Relaxed point defects in MoTeS (Pnnm)

Each is one defect in a periodic cell, named by the atoms that it adds and removes. Nearby atoms may have rearranged, and its site needn't be the most stable one. Unless it was free, the lattice is the bulk crystal's, which may come from another functional.

One Mo vacancy (Mo23S24Te24, charge -2), loosely relaxed in r2SCAN+rVV10:
71
Lattice="0 -11.4648 0 0 -5.7324 10.0424 -13.5918 0 0" pbc="T T T"
S -11.424 -7.305 0.001
Te -8.061 -7.085 0.007
Mo -10.18 -3.438 0.009
Te -8.215 -1.525 0.008
Te -12.205 -10.152 1.561
S -8.858 -10.128 1.647
Mo -10.163 -12.072 1.664
Mo -3.408 -10.866 1.666
S -4.828 -7.045 1.673
Te -1.441 -7.048 1.663
Mo -10.174 -6.251 1.654
Mo -3.404 -5.136 1.661
Te -12.152 -4.393 1.672
S -8.752 -4.367 1.702
S -4.842 -1.31 1.666
Te -1.448 -1.31 1.667
S -11.627 -13.009 3.345
Te -5.36 -9.916 3.337
S -1.968 -9.911 3.34
Mo -10.218 -9.273 3.316
Mo -3.395 -8.002 3.341
S -11.621 -7.304 3.292
Te -8.296 -7.332 3.29
Te -5.349 -4.184 3.339
S -1.969 -4.176 3.341
Mo -3.4 -2.264 3.338
Te -8.27 -13.031 3.37
Mo -10.226 -3.471 3.372
S -4.836 -12.774 5.017
Te -1.452 -12.779 5.015
Mo -10.209 -12.082 5.045
Mo -3.407 -10.865 5.011
Te -12.174 -10.178 5.007
S -8.786 -10.17 5.006
S -4.837 -7.041 5.013
Te -1.452 -7.047 5.015
Mo -10.227 -6.349 5.014
Mo -3.406 -5.133 5.017
S -8.781 -4.45 5.016
Te -12.171 -4.429 5.085
Mo -10.178 -14.993 6.746
Mo -3.397 -13.731 6.688
Te -8.258 -13.043 6.731
Te -5.352 -9.916 6.69
S -1.971 -9.906 6.692
Mo -10.218 -9.193 6.674
Mo -3.403 -7.996 6.689
S -11.633 -7.279 6.711
Te -8.266 -7.298 6.65
Te -5.36 -4.182 6.691
S -1.972 -4.177 6.695
S -11.592 -13.04 6.767
S -8.755 -10.09 8.341
S -8.789 -15.885 8.362
S -4.83 -12.777 8.363
Te -1.447 -12.779 8.367
Mo -10.131 -12.012 8.397
Mo -3.408 -10.865 8.367
Te -12.122 -10.148 8.384
S -4.842 -7.042 8.367
Te -1.449 -7.043 8.362
Mo -10.155 -6.341 8.373
Mo -3.41 -5.134 8.364
Te -12.146 -15.865 8.527
Te -5.361 -15.643 10.038
S -1.97 -15.644 10.038
Mo -3.398 -13.734 10.037
Te -5.359 -9.911 10.039
S -1.964 -9.906 10.036
Mo -3.396 -7.998 10.038
S -11.606 -7.277 10.039

One Mo vacancy (Mo23S24Te24, charge -3, atomic moments summing to 0.8 μB), loosely relaxed in r2SCAN+rVV10:
71
Lattice="0 -11.4648 0 0 -5.7324 10.0424 -13.5918 0 0" pbc="T T T"
Te -8.091 -7.115 0.001
Te -5.36 -4.163 0
Mo -10.186 -3.443 0.003
Mo -3.389 -2.248 -0.001
Te -8.258 -1.501 0.002
Mo -10.176 -6.26 1.642
Mo -10.196 -12.101 1.729
Mo -3.399 -10.85 1.672
Te -12.202 -10.218 1.672
S -8.886 -10.153 1.68
S -4.83 -7.03 1.673
Te -1.434 -7.034 1.666
Mo -3.4 -5.122 1.663
Te -12.151 -4.403 1.663
S -8.745 -4.374 1.687
S -4.835 -1.293 1.668
Te -1.43 -1.289 1.67
Te -5.354 -9.903 3.34
S -1.959 -9.892 3.343
Mo -3.393 -7.987 3.341
Te -8.292 -7.351 3.28
S -11.608 -7.335 3.282
Te -5.343 -4.167 3.343
S -1.963 -4.161 3.341
Mo -3.391 -2.249 3.337
S -11.645 -13.049 3.383
Te -8.256 -13.045 3.385
Mo -10.207 -9.292 3.382
Mo -10.213 -3.484 3.362
S -4.829 -12.759 5.017
Te -1.444 -12.766 5.017
Mo -3.398 -10.849 5.014
Te -12.178 -10.197 5.017
S -8.764 -10.189 5.048
S -4.83 -7.027 5.018
Te -1.443 -7.034 5.016
Mo -10.217 -6.359 4.995
Mo -3.4 -5.117 5.02
S -8.766 -4.469 4.987
Mo -10.202 -12.094 5.052
Te -12.18 -4.455 5.051
Te -8.258 -7.3 6.644
Mo -10.189 -14.99 6.665
Mo -3.394 -13.716 6.692
Te -8.26 -13.062 6.742
Te -5.343 -9.899 6.692
S -1.964 -9.893 6.697
Mo -10.206 -9.205 6.686
Mo -3.393 -7.982 6.695
S -11.65 -7.313 6.666
Te -5.355 -4.167 6.695
S -1.965 -4.16 6.694
S -11.601 -13.054 6.758
Mo -10.191 -6.355 8.313
Te -12.172 -15.909 8.397
S -8.875 -15.88 8.365
S -4.83 -12.761 8.367
Te -1.44 -12.765 8.373
Mo -10.156 -12.004 8.384
Mo -3.403 -10.852 8.372
Te -12.14 -10.141 8.38
S -8.744 -10.102 8.355
S -4.833 -7.027 8.37
Te -1.434 -7.021 8.365
Mo -3.402 -5.118 8.364
Te -5.358 -15.632 10.041
S -1.962 -15.627 10.04
Mo -3.395 -13.718 10.04
S -11.413 -13.084 10.03
S -1.959 -9.89 10.04
S -11.605 -7.26 10.038

One interstitial S atom (Mo24S25Te24, charge -2), relaxed in r2SCAN+rVV10:
73
Lattice="0 -11.4648 0 0 -5.7324 10.0424 -13.5918 0 0" pbc="T T T"
Te -5.443 -9.941 0.003
S -2.036 -9.888 0.005
Mo -3.538 -8.02 0.04
Te -8.163 -7.285 0.02
Te -5.436 -4.177 0.023
Mo -10.057 -3.444 0.041
S -11.555 -1.576 0.003
S -8.666 -10.162 1.641
S -4.925 -1.3 1.644
Mo -10.114 -12.061 1.663
Mo -3.479 -10.864 1.66
Te -12.049 -10.14 1.674
Te -1.544 -7.055 1.674
S -4.926 -7.033 1.708
Mo -10.114 -6.332 1.689
Mo -3.479 -5.135 1.686
Te -12.05 -4.408 1.68
S -8.669 -4.43 1.705
Te -1.543 -1.324 1.667
Te -8.157 -13.02 3.326
Te -5.43 -9.91 3.329
Mo -10.055 -9.175 3.309
S -11.557 -7.307 3.344
Te -8.15 -7.254 3.347
S -2.038 -4.155 3.346
Mo -3.536 -2.287 3.308
S -11.534 -13.009 3.359
S -2.054 -9.92 3.361
Mo -3.477 -8.001 3.359
Te -5.437 -4.206 3.351
Mo -10.114 -3.463 3.361
S -4.93 -12.797 5.016
Te -1.55 -12.803 4.972
Mo -10.063 -12.053 5.017
Mo -3.523 -10.877 5.017
Te -12.035 -10.139 4.973
S -8.661 -10.13 5.014
Te -1.533 -7.05 5.027
S -4.924 -7.021 5.016
Mo -10.126 -6.341 5.017
Mo -3.469 -5.127 5.015
Te -12.06 -4.414 5.024
S -8.671 -4.445 5.015
Mo -10.074 -14.96 6.697
Mo -3.462 -13.731 6.696
S -11.427 -13.043 6.693
Te -8.136 -13.023 6.695
S -0.001 -11.464 6.695
Te -5.456 -9.905 6.696
S -2.166 -9.884 6.698
Mo -10.131 -9.197 6.695
Mo -3.52 -7.967 6.694
S -11.564 -7.291 6.694
Te -8.188 -7.277 6.696
Te -5.406 -4.185 6.696
S -2.029 -4.172 6.698
Te -12.06 -15.878 8.364
S -8.669 -15.906 8.376
S -4.932 -12.798 8.377
Te -1.558 -12.788 8.417
Mo -10.069 -12.05 8.374
Mo -3.53 -10.875 8.374
Te -12.043 -10.125 8.418
S -8.662 -10.13 8.375
Te -1.534 -7.05 8.367
S -4.922 -7.018 8.376
Mo -10.124 -6.336 8.377
Mo -3.468 -5.122 8.375
Mo -10.116 -14.927 10.033
S -11.538 -13.009 10.03
S -2.059 -9.92 10.033
Mo -3.48 -8.001 10.03
Te -8.156 -7.258 10.04

One interstitial S atom (Mo24S25Te24, charge -1, atomic moments summing to 0.8 μB), relaxed in r2SCAN+rVV10:
73
Lattice="0 -11.4648 0 0 -5.7324 10.0424 -13.5918 0 0" pbc="T T T"
Mo -10.118 -9.194 0.016
Mo -3.506 -8.012 0.001
S -11.544 -7.277 0.011
Te -8.161 -7.29 0.045
S -11.544 -1.572 0.032
Te -8.149 -1.518 0.026
Mo -10.046 -3.441 0.074
Mo -3.478 -10.859 1.638
S -4.931 -1.292 1.614
Te -1.548 -1.323 1.642
Mo -10.112 -12.058 1.695
S -8.676 -10.155 1.678
Te -12.056 -10.146 1.693
S -4.917 -7.04 1.671
Te -1.538 -7.05 1.657
Mo -10.115 -6.337 1.71
Mo -3.481 -5.137 1.653
Te -12.044 -4.407 1.707
S -8.662 -4.439 1.735
Te -5.432 -9.906 3.304
S -2.05 -9.919 3.338
Mo -10.087 -9.184 3.348
Mo -3.476 -8.001 3.333
Te -5.444 -4.213 3.322
S -2.049 -4.159 3.316
Mo -3.546 -2.29 3.275
S -11.535 -13.015 3.385
Te -8.159 -13.017 3.358
S -11.564 -7.303 3.368
Te -8.164 -7.279 3.369
Mo -10.11 -3.466 3.385
Te -1.58 -12.827 4.914
S -4.941 -12.797 4.987
Mo -3.525 -10.882 4.982
Te -12.048 -10.147 5.039
S -8.676 -10.139 5.041
S -4.928 -7.023 4.989
Te -1.534 -7.045 5.001
Mo -10.124 -6.348 5.041
Mo -3.476 -5.129 4.99
Te -12.057 -4.419 5.049
S -8.671 -4.449 5.039
Mo -10.073 -12.066 5.05
Mo -10.076 -14.964 6.726
Mo -3.47 -13.737 6.659
S -11.432 -13.045 6.734
Te -8.141 -13.026 6.723
S 0 -11.464 6.696
Te -5.452 -9.902 6.668
S -2.161 -9.883 6.657
Mo -10.123 -9.191 6.732
Mo -3.517 -7.963 6.665
S -11.561 -7.289 6.724
Te -8.182 -7.276 6.718
Te -5.411 -4.187 6.673
S -2.032 -4.174 6.667
S -4.917 -12.789 8.35
Mo -3.52 -10.862 8.341
Te -1.537 -7.044 8.342
Te -12.059 -15.884 8.39
S -8.666 -15.904 8.403
Te -1.545 -12.781 8.352
Mo -10.067 -12.046 8.409
S -8.652 -10.131 8.404
S -4.922 -7.014 8.351
Mo -10.117 -6.334 8.401
Mo -3.468 -5.115 8.35
Te -12.011 -10.101 8.477
Te -5.428 -15.65 10.022
S -2.028 -15.625 10.024
Te -5.434 -9.911 10.033
S -2.059 -9.912 10.006
Mo -3.483 -7.996 10.005

One interstitial Te atom (Mo24S24Te25, charge -2), loosely relaxed in r2SCAN+rVV10:
73
Lattice="0 -11.4648 0 0 -5.7324 10.0424 -13.5918 0 0" pbc="T T T"
S -1.82 -9.743 0.017
Mo -3.247 -7.85 0.005
S -11.808 -7.464 0.043
S -1.817 -3.982 0.014
Mo -10.358 -3.608 0.029
S -11.783 -1.705 0.043
Te -8.388 -1.697 0.002
Mo -3.283 -4.967 1.647
Mo -10.324 -12.214 1.693
Mo -3.279 -10.704 1.664
Te -12.26 -10.291 1.682
S -8.892 -10.298 1.668
S -4.712 -6.887 1.674
Te -1.345 -6.89 1.661
Mo -10.332 -6.482 1.673
Te -12.263 -4.557 1.683
S -8.881 -4.577 1.675
Te -1.353 -1.165 1.667
S -4.738 -1.14 1.663
S -11.786 -13.199 3.329
S -1.805 -9.725 3.296
Mo -10.351 -9.337 3.342
S -11.783 -7.444 3.326
Te -5.225 -4.027 3.336
S -1.835 -4.003 3.301
Mo -3.273 -2.103 3.321
Te -8.399 -13.147 3.402
Te -5.207 -9.763 3.369
Mo -3.26 -7.825 3.359
Te -8.383 -7.431 3.354
Mo -10.324 -3.626 3.353
Te -1.249 -6.848 4.938
Te -1.3 -12.653 4.981
S -4.639 -12.571 5.021
Mo -10.413 -12.234 5.021
Mo -3.185 -10.686 4.984
Te -12.309 -10.273 5.005
S -8.989 -10.324 5.04
S -4.688 -6.845 5.026
Mo -10.369 -6.506 5.016
Mo -3.242 -4.965 4.988
Te -12.326 -4.594 4.961
S -8.953 -4.612 5.065
Te -4.994 -9.483 6.632
Mo -3.083 -7.69 6.644
Mo -10.521 -15.22 6.733
Mo -3.212 -13.561 6.67
Te -8.595 -13.433 6.707
S -11.86 -13.218 6.7
S -1.746 -9.698 6.669
Mo -10.405 -9.354 6.707
Te -8.43 -7.461 6.707
S -11.815 -7.433 6.705
Te -5.179 -3.996 6.678
S -1.798 -4.016 6.675
Te -6.817 -11.431 6.8
S -4.651 -6.84 8.318
Te -12.356 -16.064 8.442
S -8.925 -16.072 8.355
S -4.594 -12.59 8.355
Te -1.299 -12.645 8.375
Mo -10.432 -12.245 8.391
Mo -3.184 -10.671 8.358
Te -12.318 -10.269 8.401
S -9.014 -10.34 8.377
Te -1.283 -6.856 8.427
Mo -10.37 -6.488 8.395
Mo -3.238 -4.942 8.37
Te -5.228 -15.482 10.028
Mo -10.347 -15.09 10.027
Te -8.407 -13.151 10.005
Te -5.206 -9.772 9.972
Mo -3.285 -7.826 10.037

One interstitial Te atom (Mo24S24Te25, charge -1, atomic moments summing to 0.8 μB), loosely relaxed in r2SCAN+rVV10:
73
Lattice="0 -11.4648 0 0 -5.7324 10.0424 -13.5918 0 0" pbc="T T T"
S -1.82 -9.751 0.017
Mo -3.246 -7.853 0.005
S -11.808 -7.456 0.042
S -1.803 -3.991 0.025
Mo -10.364 -3.599 0.027
S -11.79 -1.7 0.034
Te -8.391 -1.696 0.004
Mo -10.333 -12.207 1.684
Mo -3.277 -10.711 1.668
Te -12.268 -10.282 1.68
S -8.892 -10.296 1.673
S -4.715 -6.888 1.668
Te -1.341 -6.901 1.664
Mo -10.335 -6.473 1.672
Mo -3.276 -4.974 1.656
Te -12.271 -4.552 1.68
S -8.889 -4.564 1.679
S -4.726 -1.153 1.66
Te -1.346 -1.169 1.667
S -11.802 -13.19 3.317
S -1.804 -9.729 3.298
Mo -10.357 -9.333 3.339
Mo -3.267 -7.834 3.346
S -11.786 -7.436 3.325
Te -8.391 -7.426 3.35
Te -5.22 -4.025 3.335
S -1.826 -4.012 3.309
Mo -3.259 -2.114 3.32
Te -8.41 -13.139 3.391
Te -5.196 -9.774 3.372
Mo -10.337 -3.619 3.358
Te -1.269 -6.862 4.945
Te -1.29 -12.658 4.986
S -4.62 -12.585 5.018
Mo -10.431 -12.223 5.008
Mo -3.178 -10.694 4.988
Te -12.32 -10.26 5.003
S -8.999 -10.322 5.03
S -4.675 -6.845 5.027
Mo -10.366 -6.496 5.01
Mo -3.244 -4.958 4.991
Te -12.33 -4.589 4.967
S -8.94 -4.606 5.05
Mo -10.503 -15.21 6.708
Mo -3.205 -13.566 6.679
Te -8.629 -13.393 6.691
S -11.861 -13.213 6.696
S -1.746 -9.703 6.68
Te -4.968 -9.523 6.671
Mo -10.408 -9.349 6.702
Mo -3.103 -7.703 6.674
Te -8.431 -7.457 6.702
S -11.813 -7.425 6.701
Te -5.18 -3.994 6.684
S -1.798 -4.024 6.681
Te -6.811 -11.443 6.758
S -4.668 -6.846 8.333
Te -12.339 -16.051 8.439
S -8.937 -16.07 8.357
Te -1.287 -12.657 8.379
S -4.594 -12.593 8.36
Mo -10.436 -12.23 8.391
Mo -3.171 -10.687 8.374
Te -12.323 -10.261 8.396
S -9.015 -10.326 8.375
Te -1.279 -6.862 8.419
Mo -10.368 -6.493 8.392
Mo -3.242 -4.954 8.373
Te -5.218 -15.49 10.032
Mo -10.343 -15.081 10.041
Te -8.415 -13.141 10.008
Te -5.196 -9.778 9.987
Mo -3.273 -7.832 10.027

One interstitial Mo atom (Mo25S24Te24, charge +4), relaxed in r2SCAN+rVV10:
73
Lattice="0 -11.4648 0 0 -5.7324 10.0424 -13.5918 0 0" pbc="T T T"
S -11.672 -7.224 0.011
Te -8.259 -7.226 0.027
S -1.909 -4.227 0.004
Te -8.277 -1.482 0.038
S -11.704 -1.426 0.012
Mo -10.313 -3.328 0.121
Mo -3.347 -10.916 1.644
Te -12.222 -10.072 1.637
S -8.816 -10.071 1.648
S -4.778 -1.363 1.648
Mo -10.242 -11.977 1.674
S -4.777 -7.097 1.673
Te -1.4 -7.093 1.657
Mo -10.238 -6.25 1.688
Mo -3.349 -5.184 1.663
Te -12.239 -4.356 1.745
S -8.826 -4.334 1.719
Te -1.4 -1.362 1.651
Te -8.273 -12.96 3.338
Te -5.299 -9.969 3.314
S -1.894 -9.963 3.305
Mo -10.284 -9.066 3.271
Mo -3.34 -8.068 3.334
Te -8.265 -7.214 3.33
Te -5.305 -4.223 3.332
S -1.92 -4.228 3.334
Mo -3.345 -2.32 3.323
S -11.679 -12.951 3.353
S -11.691 -7.166 3.362
Mo -10.248 -3.394 3.38
S -8.95 -10.094 4.865
S -4.771 -12.82 4.99
Te -1.387 -12.836 4.992
Mo -10.249 -12.043 5.009
Mo -3.315 -10.929 4.959
Te -12.22 -10.088 4.992
S -4.762 -7.087 5.014
Te -1.384 -7.074 4.988
Mo -10.205 -6.297 5.034
Mo -3.355 -5.175 5
S -8.811 -4.366 5.045
Te -12.168 -4.373 5.062
Mo -10.225 -14.862 6.711
Mo -3.343 -13.761 6.673
S -11.667 -12.959 6.705
Te -8.132 -12.918 6.692
Mo -7.729 -10.174 6.725
S -1.908 -9.959 6.675
Te -5.135 -9.946 6.677
Mo -10.32 -9.141 6.69
Mo -3.299 -7.996 6.676
Te -8.173 -7.332 6.709
S -11.663 -7.199 6.71
Te -5.297 -4.213 6.68
S -1.928 -4.215 6.679
S -4.758 -7.083 8.345
Te -12.163 -15.833 8.356
S -8.807 -15.829 8.365
S -4.769 -12.823 8.366
Te -1.38 -12.845 8.357
Mo -10.244 -12.043 8.4
Mo -3.313 -10.939 8.383
Te -12.221 -10.095 8.414
Te -1.382 -7.069 8.361
Mo -10.204 -6.295 8.378
Mo -3.351 -5.171 8.357
S -8.993 -10.069 8.551
Te -5.307 -15.689 10.029
S -1.918 -15.687 10.024
Mo -10.238 -14.855 10.036
Mo -3.346 -13.783 10.033
Te -5.295 -9.969 10.04
Mo -3.339 -8.053 10.022

One interstitial Mo atom (Mo25S24Te24, charge +2, atomic moments summing to 1.8 μB), relaxed in r2SCAN+rVV10:
73
Lattice="0 -11.4648 0 0 -5.7324 10.0424 -13.5918 0 0" pbc="T T T"
S -1.918 -4.25 0.02
Te -5.309 -4.236 0.008
Mo -10.195 -3.412 0.013
Mo -3.34 -2.343 0.009
S -11.623 -1.506 0.015
Te -8.231 -1.514 0.003
Te -12.135 -10.101 1.645
Te -1.409 -7.115 1.644
Mo -10.184 -12.014 1.677
Mo -3.359 -10.936 1.67
S -8.748 -10.106 1.675
S -4.8 -7.109 1.672
Mo -10.18 -6.281 1.669
Mo -3.363 -5.204 1.678
Te -12.134 -4.369 1.703
S -8.742 -4.376 1.674
S -4.794 -1.379 1.672
Te -1.408 -1.383 1.703
Te -5.309 -9.97 3.344
S -1.92 -9.979 3.331
Mo -10.202 -9.142 3.337
Mo -3.347 -8.073 3.334
S -11.625 -7.235 3.326
Te -8.233 -7.247 3.338
S -11.601 -12.981 3.355
Te -8.235 -12.964 3.356
Te -5.31 -4.248 3.352
S -1.943 -4.237 3.361
Mo -10.176 -3.424 3.355
Mo -3.365 -2.329 3.356
Te -12.202 -10.162 4.924
Te -1.349 -7.06 4.921
S -4.802 -12.837 5.025
Te -1.411 -12.848 5.019
Mo -3.357 -10.938 4.995
S -8.782 -10.102 5.035
S -4.766 -7.116 5.04
Mo -10.186 -6.282 4.993
Te -12.131 -4.366 5.02
S -8.74 -4.382 5.022
Mo -10.183 -12.031 5.057
Mo -3.362 -5.19 5.056
Mo -10.185 -14.888 6.696
Mo -3.356 -13.794 6.693
S -11.639 -12.995 6.695
Te -8.225 -12.974 6.693
S -1.958 -9.998 6.696
Te -5.266 -9.948 6.696
Mo -10.245 -9.181 6.694
Mo -13.568 -8.609 6.695
Mo -3.299 -8.036 6.695
Te -8.278 -7.269 6.693
S -11.586 -7.219 6.693
Te -5.314 -4.24 6.695
S -1.903 -4.223 6.694
Mo -10.18 -12.027 8.333
S -8.777 -10.101 8.349
Mo -3.36 -5.187 8.332
Te -12.132 -15.831 8.37
S -8.739 -15.845 8.365
S -4.801 -12.836 8.366
Te -1.412 -12.849 8.37
Mo -3.358 -10.935 8.396
S -4.761 -7.115 8.354
Mo -10.185 -6.279 8.394
Te -12.194 -10.158 8.469
Te -1.343 -7.056 8.465
Te -5.307 -15.714 10.034
S -1.941 -15.702 10.034
Mo -10.176 -14.888 10.034
Mo -3.365 -13.793 10.033
S -11.6 -12.981 10.028
Te -8.231 -12.967 10.037

One interstitial Mo atom (Mo25S24Te24, charge +3, atomic moments summing to 2.6 μB), relaxed in r2SCAN+rVV10:
73
Lattice="0 -11.4648 0 0 -5.7324 10.0424 -13.5918 0 0" pbc="T T T"
Te -5.313 -4.232 0.01
S -1.921 -4.249 0.028
Mo -10.195 -3.41 0.007
Mo -3.343 -2.341 0.006
S -11.625 -1.505 0.021
Te -8.226 -1.518 0.004
Te -12.127 -10.104 1.638
Te -1.416 -7.111 1.637
Mo -10.178 -12.018 1.679
Mo -3.365 -10.932 1.668
S -8.742 -10.108 1.678
S -4.804 -7.11 1.68
Mo -10.172 -6.285 1.663
Mo -3.37 -5.2 1.684
Te -12.127 -4.372 1.707
S -8.737 -4.375 1.667
S -4.8 -1.378 1.669
Te -1.417 -1.381 1.712
Te -5.314 -9.966 3.342
S -1.918 -9.98 3.326
Mo -10.199 -9.144 3.342
Mo -3.346 -8.075 3.339
Te -8.228 -7.252 3.336
S -11.622 -7.236 3.318
S -11.595 -12.988 3.351
Te -8.225 -12.969 3.356
Te -5.318 -4.246 3.359
S -1.949 -4.227 3.36
Mo -10.168 -3.428 3.356
Mo -3.375 -2.324 3.358
Te -12.205 -10.182 4.905
Te -1.342 -7.034 4.903
S -4.812 -12.827 5.025
Te -1.417 -12.847 5.021
Mo -10.179 -12.035 5.049
Mo -3.36 -10.932 4.987
S -8.779 -10.106 5.037
S -4.764 -7.114 5.042
Mo -10.181 -6.286 4.984
Te -12.125 -4.368 5.018
S -8.731 -4.39 5.021
Mo -3.367 -5.184 5.052
Mo -10.175 -14.9 6.695
Mo -3.368 -13.782 6.694
S -11.622 -13.006 6.693
Te -8.22 -12.979 6.691
S -1.965 -10 6.697
Te -5.259 -9.931 6.698
Mo -10.252 -9.195 6.692
Mo -13.568 -8.608 6.695
Mo -3.29 -8.021 6.697
Te -8.284 -7.286 6.691
S -11.578 -7.217 6.692
Te -5.321 -4.236 6.699
S -1.921 -4.212 6.697
Mo -10.176 -12.033 8.337
S -8.778 -10.103 8.346
Mo -3.364 -5.182 8.34
S -8.731 -15.854 8.365
Te -12.126 -15.833 8.369
S -4.812 -12.827 8.368
Te -1.418 -12.848 8.369
Mo -3.362 -10.93 8.405
S -4.764 -7.112 8.352
Mo -10.182 -6.285 8.402
Te -12.2 -10.182 8.484
Te -1.337 -7.035 8.487
Te -5.315 -15.71 10.033
S -1.947 -15.694 10.038
Mo -10.168 -14.893 10.033
Mo -3.374 -13.788 10.032
S -11.594 -12.99 10.029
Te -8.224 -12.97 10.029

One interstitial Mo atom (Mo25S24Te24, charge +1, atomic moments summing to 0.8 μB), relaxed in r2SCAN+rVV10:
73
Lattice="0 -11.4648 0 0 -5.7324 10.0424 -13.5918 0 0" pbc="T T T"
Te -5.305 -4.239 0.004
S -1.914 -4.248 0.01
Mo -10.196 -3.414 0.013
Mo -3.338 -2.343 0.008
S -11.625 -1.508 0.007
Te -8.237 -1.513 0.001
Te -12.138 -10.102 1.648
Te -1.407 -7.114 1.647
Mo -10.188 -12.015 1.674
Mo -3.354 -10.934 1.673
S -8.751 -10.108 1.673
S -4.796 -7.106 1.668
Mo -10.186 -6.284 1.674
Mo -3.357 -5.201 1.673
Te -12.136 -4.37 1.7
S -8.745 -4.379 1.679
S -4.79 -1.377 1.674
Te -1.404 -1.382 1.699
S -11.611 -12.981 3.349
Te -5.303 -9.972 3.346
S -1.918 -9.977 3.339
Mo -10.203 -9.141 3.338
Mo -3.346 -8.07 3.334
S -11.629 -7.237 3.337
Te -8.237 -7.244 3.341
Te -8.242 -12.964 3.355
Te -5.302 -4.247 3.35
S -1.933 -4.236 3.354
Mo -10.182 -3.423 3.356
Mo -3.359 -2.328 3.355
Te -12.202 -10.147 4.929
Te -1.347 -7.078 4.928
S -4.794 -12.84 5.029
Te -1.405 -12.845 5.021
Mo -10.194 -12.027 5.047
Mo -3.353 -10.936 5.005
S -8.786 -10.102 5.033
S -4.763 -7.114 5.036
Mo -10.19 -6.284 5.003
Mo -3.351 -5.193 5.046
Te -12.137 -4.369 5.021
S -8.748 -4.379 5.027
Mo -10.193 -14.883 6.697
Mo -3.347 -13.799 6.693
S -11.645 -12.986 6.695
Te -8.238 -12.969 6.694
Te -5.267 -9.952 6.696
S -1.928 -9.988 6.696
Mo -10.244 -9.174 6.695
Mo -13.566 -8.609 6.693
Mo -3.3 -8.044 6.694
Te -8.276 -7.266 6.693
S -11.615 -7.229 6.693
Te -5.305 -4.244 6.695
S -1.897 -4.231 6.694
Mo -10.192 -12.024 8.344
Mo -3.349 -5.19 8.342
Te -12.138 -15.834 8.369
S -8.747 -15.842 8.361
S -4.793 -12.839 8.363
Te -1.406 -12.846 8.369
Mo -3.353 -10.933 8.387
S -8.78 -10.103 8.353
S -4.757 -7.115 8.356
Mo -10.19 -6.281 8.384
Te -12.197 -10.141 8.462
Te -1.34 -7.072 8.458
Te -5.301 -15.715 10.035
S -1.932 -15.702 10.04
Mo -10.182 -14.889 10.035
Mo -3.359 -13.794 10.033
S -11.61 -12.982 10.035
Te -8.24 -12.967 10.038

S in place of one Mo atom (Mo23S25Te24, charge -4), relaxed in r2SCAN+rVV10:
72
Lattice="0 -11.4648 0 0 -5.7324 10.0424 -13.5918 0 0" pbc="T T T"
Te -5.353 -9.896 0.005
S -1.961 -9.893 0.007
Mo -3.395 -7.983 0.004
Te -5.365 -4.158 0.006
S -1.953 -4.153 0.006
Mo -10.189 -3.474 0.023
S -11.614 -1.578 0.033
Te -8.271 -1.541 0.028
S -11.62 -7.237 0.086
Te -8.072 -7.064 0.075
Mo -10.199 -12.131 1.742
Mo -3.4 -10.842 1.686
Te -12.191 -10.243 1.724
S -8.826 -10.189 1.714
S -4.832 -7.02 1.675
Te -1.439 -7.025 1.685
Mo -10.178 -6.249 1.714
Mo -3.398 -5.113 1.674
Te -12.16 -4.403 1.688
S -8.736 -4.376 1.719
S -4.832 -1.286 1.668
Te -1.431 -1.277 1.679
Te -5.366 -9.889 3.347
Mo -3.401 -7.976 3.343
S -11.594 -7.373 3.326
Te -8.277 -7.362 3.334
S -1.963 -4.146 3.349
Mo -3.396 -2.239 3.343
S -11.659 -13.063 3.394
Te -8.249 -13.042 3.398
S -1.962 -9.876 3.353
Mo -10.182 -9.304 3.416
Te -5.341 -4.16 3.352
Mo -10.209 -3.484 3.379
Te -1.452 -12.752 5.03
S -4.825 -12.749 5.03
Mo -10.205 -12.097 5.044
Mo -3.403 -10.831 5.02
Te -12.17 -10.21 5.015
S -4.819 -7.024 5.04
Te -1.438 -7.027 5.035
Mo -10.201 -6.383 5.013
Mo -3.39 -5.107 5.034
Te -12.183 -4.489 5.022
S -8.765 -4.471 5.013
S -8.735 -10.221 5.071
S -11.665 -7.37 6.647
Mo -10.239 -15.074 6.676
Mo -3.396 -13.718 6.711
S -11.624 -13.06 6.734
Te -8.256 -13.06 6.74
Te -5.351 -9.893 6.71
S -1.964 -9.89 6.709
Mo -10.193 -9.241 6.698
Mo -3.387 -7.977 6.735
Te -8.247 -7.345 6.666
Te -5.343 -4.169 6.7
S -1.945 -4.152 6.704
S -8.69 -16.07 8.23
Te -12.287 -16.09 8.306
Mo -10.208 -6.461 8.318
S -4.84 -12.758 8.377
Te -1.446 -12.759 8.382
Mo -3.405 -10.846 8.385
Te -12.147 -10.158 8.384
S -8.742 -10.139 8.382
S -4.85 -7.016 8.384
Te -1.406 -7.005 8.375
Mo -3.395 -5.116 8.364
Mo -10.173 -12.014 8.453
S -10.149 -14.463 9.116
Mo -3.39 -7.976 10.034
